Relaxed structures: Rb2NaRhBr6

In Rb2NaRhBr6, a fraction x of the Br atoms was replaced by I. Every composition used one cell of 10 atoms with 6 of these sites, and the atoms and the lattice relaxed.

Rb2NaRhBr6 (P-3m1), relaxed in LDA (our DFT code):
{"group": "P-3m1", "cell": {"a": 7.108, "c": 6.765}, "sites": [["Br", "6i", 0.1638, 0.3276, 0.7092], ["Na", "1a", 0, 0, 0], ["Rb", "2d", "1/3", "2/3", 0.3102], ["Rh", "1b", 0, 0, 0.5]]}

Rb2NaRhBr6 (P-3m1), relaxed in r2SCAN+D3(BJ) (our DFT code):
{"group": "P-3m1", "cell": {"a": 7.33, "c": 6.781}, "sites": [["Br", "6i", 0.1624, 0.3248, 0.7116], ["Na", "1a", 0, 0, 0], ["Rb", "2d", "1/3", "2/3", 0.2982], ["Rh", "1b", 0, 0, 0.5]]}

Rb2NaRhBr6 (P-3m1), relaxed in optB88-vdW (CP2K):
{"group": "P-3m1", "cell": {"a": 7.37, "c": 6.831}, "sites": [["Br", "6i", 0.1642, 0.3285, 0.7125], ["Na", "1a", 0, 0, 0], ["Rb", "2d", "1/3", "2/3", 0.2943], ["Rh", "1b", 0, 0, 0.5]]}

Rb2NaRhI2Br4 (C2/m), relaxed in PBEsol (VASP):
{"group": "C2/m", "cell": {"a": 12.823, "b": 7.558, "c": 7.175, "beta": 101.57}, "sites": [["Br", "8j", 0.0727, 0.2334, 0.3169], ["I", "4i", 0.1811, 0, 0.7601], ["Na", "2a", 0, 0, 0], ["Rb", "4i", 0.1808, 0.5, 0.6895], ["Rh", "2c", 0, 0, 0.5]]}

Rb2NaRhI2Br4 (C2/m), relaxed in LDA (our DFT code):
{"group": "C2/m", "cell": {"a": 12.359, "b": 7.359, "c": 7.034, "beta": 103.09}, "sites": [["Br", "8j", 0.0759, 0.237, 0.3186], ["I", "4i", 0.1865, 0, 0.7739], ["Na", "2a", 0, 0, 0], ["Rb", "4i", 0.1773, 0.5, 0.701], ["Rh", "2c", 0, 0, 0.5]]}

Rb2NaRhI2Br4 (C2/m), relaxed in optB88-vdW (CP2K):
{"group": "C2/m", "cell": {"a": 12.967, "b": 7.592, "c": 7.18, "beta": 101.81}, "sites": [["Br", "8j", 0.0736, 0.2384, 0.3132], ["I", "4i", 0.1846, 0, 0.7712], ["Na", "2a", 0, 0, 0], ["Rb", "4i", 0.1768, 0.5, 0.6993], ["Rh", "2c", 0, 0, 0.5]]}

Rb2NaRhI4Br2 (C2/m), relaxed in PBEsol (VASP):
{"group": "C2/m", "cell": {"a": 13.181, "b": 7.763, "c": 7.345, "beta": 97.71}, "sites": [["Br", "4i", 0.1485, 0, 0.3223], ["I", "8j", 0.092, 0.2426, 0.7215], ["Na", "2a", 0, 0, 0], ["Rb", "4i", 0.1572, 0.5, 0.3208], ["Rh", "2c", 0, 0, 0.5]]}

Rb2NaRhI4Br2 (C2/m), relaxed in LDA (our DFT code):
{"group": "C2/m", "cell": {"a": 12.844, "b": 7.561, "c": 7.03, "beta": 99.66}, "sites": [["Br", "4i", 0.1521, 0, 0.3262], ["I", "8j", 0.097, 0.2474, 0.7324], ["Na", "2a", 0, 0, 0], ["Rb", "4i", 0.1523, 0.5, 0.3018], ["Rh", "2c", 0, 0, 0.5]]}

Rb2NaRhI4Br2 (C2/m), relaxed in r2SCAN+D3(BJ) (our DFT code):
{"group": "C2/m", "cell": {"a": 13.258, "b": 7.799, "c": 7.107, "beta": 100.32}, "sites": [["Br", "4i", 0.1504, 0, 0.3283], ["I", "8j", 0.0963, 0.2451, 0.7371], ["Na", "2a", 0, 0, 0], ["Rb", "4i", 0.152, 0.5, 0.2938], ["Rh", "2c", 0, 0, 0.5]]}

Rb2NaRhI4Br2 (C2/m), relaxed in optB88-vdW (CP2K):
{"group": "C2/m", "cell": {"a": 13.309, "b": 7.872, "c": 7.172, "beta": 100.32}, "sites": [["Br", "4i", 0.1521, 0, 0.3281], ["I", "8j", 0.0981, 0.247, 0.7399], ["Na", "2a", 0, 0, 0], ["Rb", "4i", 0.1512, 0.5, 0.2927], ["Rh", "2c", 0, 0, 0.5]]}

Rb2NaRhI5Br (Cm), relaxed in PBEsol (VASP):
{"group": "Cm", "cell": {"a": 13.429, "b": 7.808, "c": 7.476, "beta": 94.22}, "sites": [["Br", "2a", 0.1513, 0, 0.3169], ["I", "2a", 0.3439, 0.5, 0.6942], ["I", "4b", 0.086, 0.2419, 0.7116], ["I", "4b", 0.4148, 0.259, 0.2861], ["Na", "2a", 0.0105, 0, 0.0097], ["Rb", "2a", 0.1575, 0.5, 0.3174], ["Rb", "2a", 0.3349, 0, 0.6664], ["Rh", "2a", 0.0005, 0, 0.5]]}

Rb2NaRhI5Br (Cm), relaxed in LDA (our DFT code):
{"group": "Cm", "cell": {"a": 13.106, "b": 7.608, "c": 7.189, "beta": 95.69}, "sites": [["Br", "2a", 0.1546, 0, 0.3195], ["I", "2a", 0.3412, 0.5, 0.6928], ["I", "4b", 0.0889, 0.2468, 0.7197], ["I", "4b", 0.4109, 0.2543, 0.2777], ["Na", "2a", 0.0107, 0, 0.0105], ["Rb", "2a", 0.1543, 0.5, 0.3031], ["Rb", "2a", 0.3391, 0, 0.6792], ["Rh", "2a", 0.0004, 0, 0.4999]]}

Rb2NaRhI6 (P-3m1), relaxed in PBEsol (VASP):
{"group": "P-3m1", "cell": {"a": 7.857, "c": 7.595}, "sites": [["I", "6i", 0.1603, 0.3206, 0.7035], ["Na", "1a", 0, 0, 0], ["Rb", "2d", "1/3", "2/3", 0.3269], ["Rh", "1b", 0, 0, 0.5]]}

Rb2NaRhI6 (P-3m1), relaxed in LDA (our DFT code):
{"group": "P-3m1", "cell": {"a": 7.673, "c": 7.329}, "sites": [["I", "6i", 0.1634, 0.3268, 0.7075], ["Na", "1a", 0, 0, 0], ["Rb", "2d", "1/3", "2/3", 0.318], ["Rh", "1b", 0, 0, 0.5]]}

Rb2NaRhI6 (P-3m1), relaxed in r2SCAN+D3(BJ) (our DFT code):
{"group": "P-3m1", "cell": {"a": 7.923, "c": 7.352}, "sites": [["I", "6i", 0.1621, 0.3243, 0.7104], ["Na", "1a", 0, 0, 0], ["Rb", "2d", "1/3", "2/3", 0.3067], ["Rh", "1b", 0, 0, 0.5]]}

Rb2NaRhI6 (P-3m1), relaxed in optB88-vdW (CP2K):
{"group": "P-3m1", "cell": {"a": 7.988, "c": 7.385}, "sites": [["I", "6i", 0.164, 0.328, 0.7128], ["Na", "1a", 0, 0, 0], ["Rb", "2d", "1/3", "2/3", 0.3026], ["Rh", "1b", 0, 0, 0.5]]}
